Relaxed structures: I4/mmm K2MgH4(001) on Fd-3m Si(100)

1 cell of K2MgH4(001) on 1 of Si(100), with [100] along [011]; the film is strained by −3.7% and −3.7% in the plane and +1.7% along its normal. The learned potential PET-MAD placed the film on the substrate, for up to three pairs of terminations. DFT then relaxed up to 6 Å on each side of the interface, with the rest of the substrate held and the rest of the film rigid, and the same atoms of each slab alone.

The interface (14 H, 6 K, 3 Mg and 17 Si atoms), relaxed in r2SCAN+rVV10:
40
Lattice="3.8403 0 0 0 3.8403 0 0 0 56" pbc="T T F"
H 1.923 1.659 6.838
H 1.915 3.691 7.988
Si 1.92 2.223 8.212
Si 3.839 1.895 9.503
Si 0 3.818 10.859
Si 1.92 0.002 12.215
Si 1.92 1.92 13.57
Si 0 1.92 14.928
Si 0 0 16.285
Si 1.92 0 17.643
Si 1.92 1.92 19.001
Si 0 1.92 20.359
Si 0 0 21.716
Si 1.92 0 23.074
Si 1.92 1.92 24.432
Si 3.838 1.918 25.797
Si 3.793 3.837 27.163
Si 1.863 3.836 28.535
Si 2.612 1.915 29.68
H 1.976 1.914 31.288
K 0.26 3.834 31.484
H 0.161 1.911 33.534
Mg 2.083 1.911 33.55
H 2.1 3.831 33.486
H 2.082 1.91 35.549
K 0.161 3.83 35.525
K 2.077 1.901 38.381
H 0.156 3.821 38.353
H 0.158 1.901 40.382
Mg 0.156 3.822 40.383
H 2.076 3.821 40.383
K 2.077 1.901 42.385
H 0.156 3.821 42.413
H 2.074 1.9 45.154
K 0.151 3.818 45.201
H 0.153 1.903 47.169
Mg 2.073 1.899 47.186
H 2.077 3.819 47.169
H 2.071 1.895 49.188
K 0.152 3.816 49.182

The strained slab of I4/mmm K2MgH4(001) alone (12 H, 6 K and 3 Mg atoms), relaxed in r2SCAN+rVV10:
21
Lattice="3.8403 0 0 0 3.8403 0 0 0 30.72" pbc="T T F"
H 2.082 1.883 6.529
K 0.163 3.802 6.549
H 0.163 1.884 8.549
H 2.083 3.803 8.549
Mg 2.083 1.884 8.55
K 0.163 3.804 10.539
H 2.084 1.884 10.57
H 0.173 3.801 13.324
K 2.094 1.881 13.352
H 0.175 1.881 15.352
Mg 0.173 3.801 15.354
H 2.093 3.8 15.354
K 2.094 1.881 17.356
H 0.173 3.801 17.384
H 2.091 1.879 20.125
K 0.168 3.798 20.172
H 0.17 1.883 22.14
H 2.094 3.799 22.14
Mg 2.09 1.879 22.157
H 2.088 1.875 24.159
K 0.169 3.795 24.153
